Relaxed crystal structures

CaPtSn (P-62m), relaxed in r2SCAN:
{"group": "P-62m", "cell": {"a": 7.396, "c": 4.192}, "sites": [["Ca", "3f", 0.4087, 0, 0], ["Pt", "1a", 0, 0, 0], ["Pt", "2d", "1/3", "2/3", 0.5], ["Sn", "3g", 0.7447, 0, 0.5]]}

SrPtSn (P-62m), relaxed in PBEsol:
{"group": "P-62m", "cell": {"a": 7.513, "c": 4.311}, "sites": [["Sr", "3f", 0.4152, 0, 0], ["Pt", "1a", 0, 0, 0], ["Pt", "2d", "1/3", "2/3", 0.5], ["Sn", "3g", 0.752, 0, 0.5]]}

Sr3RhPt2Sn3 (P-62m), relaxed in r2SCAN:
{"group": "P-62m", "cell": {"a": 7.535, "c": 4.379}, "sites": [["Sr", "3f", 0.415, 0, 0], ["Rh", "1a", 0, 0, 0], ["Pt", "2d", "1/3", "2/3", 0.5], ["Sn", "3g", 0.7599, 0, 0.5]]}

Na3RhAu2Sn3 (P-62m), relaxed in r2SCAN:
{"group": "P-62m", "cell": {"a": 7.605, "c": 3.819}, "sites": [["Na", "3f", 0.4036, 0, 0], ["Rh", "1a", 0, 0, 0], ["Au", "2d", "1/3", "2/3", 0.5], ["Sn", "3g", 0.7455, 0, 0.5]]}

Na3PtAu2Sn3 (P-62m), relaxed in r2SCAN:
{"group": "P-62m", "cell": {"a": 7.392, "c": 4.179}, "sites": [["Na", "3f", 0.4088, 0, 0], ["Pt", "1a", 0, 0, 0], ["Au", "2d", "1/3", "2/3", 0.5], ["Sn", "3g", 0.7506, 0, 0.5]]}

Na3IrAu2Sn3 (P-62m), relaxed in r2SCAN:
{"group": "P-62m", "cell": {"a": 7.561, "c": 3.899}, "sites": [["Na", "3f", 0.4053, 0, 0], ["Ir", "1a", 0, 0, 0], ["Au", "2d", "1/3", "2/3", 0.5], ["Sn", "3g", 0.7469, 0, 0.5]]}

Na3IrHg2Sn3 (P-62m), relaxed in r2SCAN:
{"group": "P-62m", "cell": {"a": 7.973, "c": 3.762}, "sites": [["Na", "3f", 0.3952, 0, 0], ["Ir", "1a", 0, 0, 0], ["Hg", "2d", "1/3", "2/3", 0.5], ["Sn", "3g", 0.7534, 0, 0.5]]}

Na3PtAg2Sn3 (P-62m), relaxed in r2SCAN:
{"group": "P-62m", "cell": {"a": 7.42, "c": 4.257}, "sites": [["Na", "3f", 0.4053, 0, 0], ["Pt", "1a", 0, 0, 0], ["Ag", "2d", "1/3", "2/3", 0.5], ["Sn", "3g", 0.7565, 0, 0.5]]}

Na3NiAg2Sn3 (P-62m), relaxed in r2SCAN:
{"group": "P-62m", "cell": {"a": 7.409, "c": 4.11}, "sites": [["Na", "3f", 0.4047, 0, 0], ["Ni", "1a", 0, 0, 0], ["Ag", "2d", "1/3", "2/3", 0.5], ["Sn", "3g", 0.7623, 0, 0.5]]}

Na3PtAg2Sn3 (P-62m), no spin, relaxed in r2SCAN:
{"group": "P-62m", "cell": {"a": 7.771, "c": 3.802}, "sites": [["Na", "3f", 0.396, 0, 0], ["Pt", "1a", 0, 0, 0], ["Ag", "2d", "1/3", "2/3", 0.5], ["Sn", "3g", 0.7419, 0, 0.5]]}

Na3PtAg2Sn3 (Pnma), relaxed in r2SCAN:
{"group": "Pnma", "cell": {"a": 7.467, "b": 13.527, "c": 8.207}, "sites": [["Na", "4c", 0.025, 0.25, 0.1646], ["Na", "8d", 0.015, 0.5864, 0.1709], ["Pt", "4c", 0.3011, 0.25, 0.8691], ["Ag", "8d", 0.2858, 0.5849, 0.8633], ["Sn", "4c", 0.1565, 0.25, 0.5726], ["Sn", "8d", 0.1536, 0.5874, 0.5491]]}

Na3PtAg2Sn3 (Cmc21), relaxed in r2SCAN:
{"group": "Cmc2_1", "cell": {"a": 14.49, "b": 8.319, "c": 6.517}, "sites": [["Na", "4a", 0, -0.0219, 0], ["Na", "8b", 0.3313, 0.0115, 0.0019], ["Pt", "4a", 0, 0.3343, 0.2131], ["Ag", "8b", 0.3333, 0.3331, 0.2534], ["Sn", "4a", 0, 0.3482, 0.7934], ["Sn", "8b", 0.3398, 0.3273, 0.7347]]}
